Relaxed structures from a DFT study of O on N's site next to a vacancy of Si in Si2N2O (Cmc21)

They can include metastable forms, forms that only their symmetry keeps from distorting, and reference structures, such as a clean host or a free molecule. Many lattices were held, and may come from another functional. Learned potentials proposed many of the starting structures, and made any amorphous part.

A supercell with the defect (63 N, 33 O and 63 Si atoms, charge -3), relaxed in r2SCAN:
159
Lattice="4.4423 8.2515 -9.7118 -4.4423 -8.2515 -9.7118 -13.327 -2.7505 0" pbc="T T T"
N -2.098 -0.691 -18.657
Si -12.329 -2.743 -17.687
Si -10.407 -0.733 -17.062
Si -7.361 -0.827 -16.965
Si -1.648 -0.837 -17.009
O -13.367 -3.782 -16.918
O -8.888 -1.153 -16.544
N -11.521 -1.901 -16.404
N -6.38 -2.066 -16.247
N -2.512 -2.097 -16.237
N -6.941 0.689 -16.237
N -2.017 0.664 -16.224
Si -11.768 -1.96 -14.702
Si -10.409 -4.696 -14.644
Si -6.011 -1.93 -14.574
Si -2.869 -1.941 -14.561
Si -10.457 0.837 -14.571
Si -7.312 0.822 -14.559
Si -1.588 0.817 -14.574
Si -7.319 -4.686 -14.531
O -0.012 1.114 -14.358
O -4.44 -1.59 -14.33
O -8.88 1.139 -14.264
O -8.854 -4.356 -14.165
N -11.352 -3.429 -13.876
N -10.864 -0.696 -13.87
N -10.793 -6.195 -13.789
N -6.353 -3.441 -13.818
N -2.495 -3.44 -13.82
N -6.936 -0.694 -13.818
N -1.954 -0.687 -13.814
N -6.362 2.043 -13.815
N -2.492 2.073 -13.808
Si -11.716 -3.584 -12.206
Si -10.484 -0.833 -12.197
Si -10.402 -6.342 -12.141
Si -7.237 -6.348 -12.099
Si -5.993 -3.569 -12.141
Si -2.831 -3.579 -12.13
Si -7.324 -0.825 -12.148
Si -1.549 -0.824 -12.148
Si -6.026 1.941 -12.124
Si -2.878 1.922 -12.138
Si -1.606 4.684 -12.13
Si 1.549 4.687 -12.146
O -8.819 -6.671 -11.855
O -13.297 -3.894 -11.939
O -4.423 -3.846 -11.889
O -8.905 -1.138 -11.934
O -4.445 1.579 -11.896
O -0.028 4.357 -11.895
N -11.325 -7.585 -11.38
N -15.242 -7.535 -11.402
N -10.793 -4.816 -11.402
N -6.896 -4.818 -11.374
N -11.372 -2.079 -11.409
N -6.411 -2.071 -11.385
N -2.483 -2.043 -11.393
N -10.859 0.674 -11.409
N -6.949 0.675 -11.391
N -1.924 0.694 -11.395
N -6.392 3.435 -11.375
N -2.526 3.435 -11.381
N 1.89 6.202 -11.386
Si -14.859 -7.443 -9.711
Si -11.779 -7.388 -9.732
Si -10.435 -4.676 -9.727
Si -7.281 -4.674 -9.709
Si -11.737 -1.938 -9.735
Si -6.015 -1.915 -9.716
Si -2.86 -1.914 -9.718
Si -10.474 0.82 -9.732
Si -7.311 0.83 -9.709
Si -1.564 0.843 -9.718
Si -6.061 3.571 -9.686
Si -2.919 3.581 -9.705
Si -1.67 6.338 -9.702
Si 1.485 6.316 -9.721
Si -5.948 -7.463 -9.612
O -13.296 -6.876 -9.592
O -8.858 -4.34 -9.474
O -4.443 -1.571 -9.501
O -8.902 1.143 -9.495
O 0.017 1.142 -9.487
O -4.48 3.897 -9.453
O -0.088 6.623 -9.467
N -15.04 -8.872 -8.951
N -10.783 -6.192 -8.975
N -6.912 -6.175 -8.952
N -11.363 -3.438 -8.965
N -6.361 -3.429 -8.952
N -2.488 -3.399 -8.965
N -10.828 -0.691 -8.968
N -6.962 -0.696 -8.964
N -1.95 -0.654 -8.957
N -6.375 2.036 -8.969
N -2.466 2.092 -8.958
O -6.956 4.709 -9.008
N 1.898 4.801 -8.977
N -11.475 -8.916 -8.942
O -4.472 -7.34 -8.93
N -2.009 4.827 -8.942
Si -10.458 -6.332 -7.298
Si -7.313 -6.318 -7.285
Si -11.743 -3.575 -7.284
Si -5.988 -3.572 -7.278
Si -2.836 -3.552 -7.298
Si -10.46 -0.835 -7.284
Si -7.305 -0.817 -7.28
Si -1.565 -0.811 -7.285
Si -2.876 1.898 -7.287
Si -5.973 1.956 -7.267
Si 1.551 4.65 -7.293
Si -1.613 4.662 -7.277
O -4.404 1.413 -7.153
O -13.32 -3.916 -7.069
O -8.883 -1.156 -7.051
O -0.03 4.328 -7.056
O -8.884 -6.639 -7.045
O -4.417 -3.883 -7.026
N -10.82 -4.829 -6.55
N -15.209 -7.478 -6.518
N -6.919 -4.818 -6.526
N -11.377 -2.074 -6.525
N -6.386 -2.072 -6.525
N -2.514 -2.024 -6.524
N -10.828 0.683 -6.546
N -6.917 0.669 -6.533
N -1.891 0.702 -6.523
N -6.184 3.397 -6.532
N -2.542 3.419 -6.511
Si -10.473 -4.692 -4.865
Si -7.312 -4.672 -4.857
Si -10.43 0.819 -4.86
Si -7.289 0.857 -4.869
Si -11.71 -1.937 -4.809
Si -6.031 -1.908 -4.849
Si -2.871 -1.899 -4.847
Si -1.53 0.833 -4.844
O -8.865 1.212 -4.653
O -8.888 -4.366 -4.637
O -4.452 -1.597 -4.593
O 0.033 1.162 -4.621
N -11.429 -3.501 -4.149
N -6.4 -3.426 -4.097
N -2.501 -3.415 -4.095
N -10.761 -0.679 -4.131
N -6.965 -0.677 -4.104
N -1.95 -0.661 -4.075
N -2.451 2.063 -4.069
Si -11.772 -3.528 -2.41
Si -10.544 -0.87 -2.374
Si -7.362 -0.812 -2.43
Si -1.532 -0.843 -2.401
O -13.333 -4.065 -2.218
O -8.915 -1.114 -2.163
N -11.547 -2.031 -1.848
N -6.442 -2.071 -1.668
N -1.812 0.691 -1.612
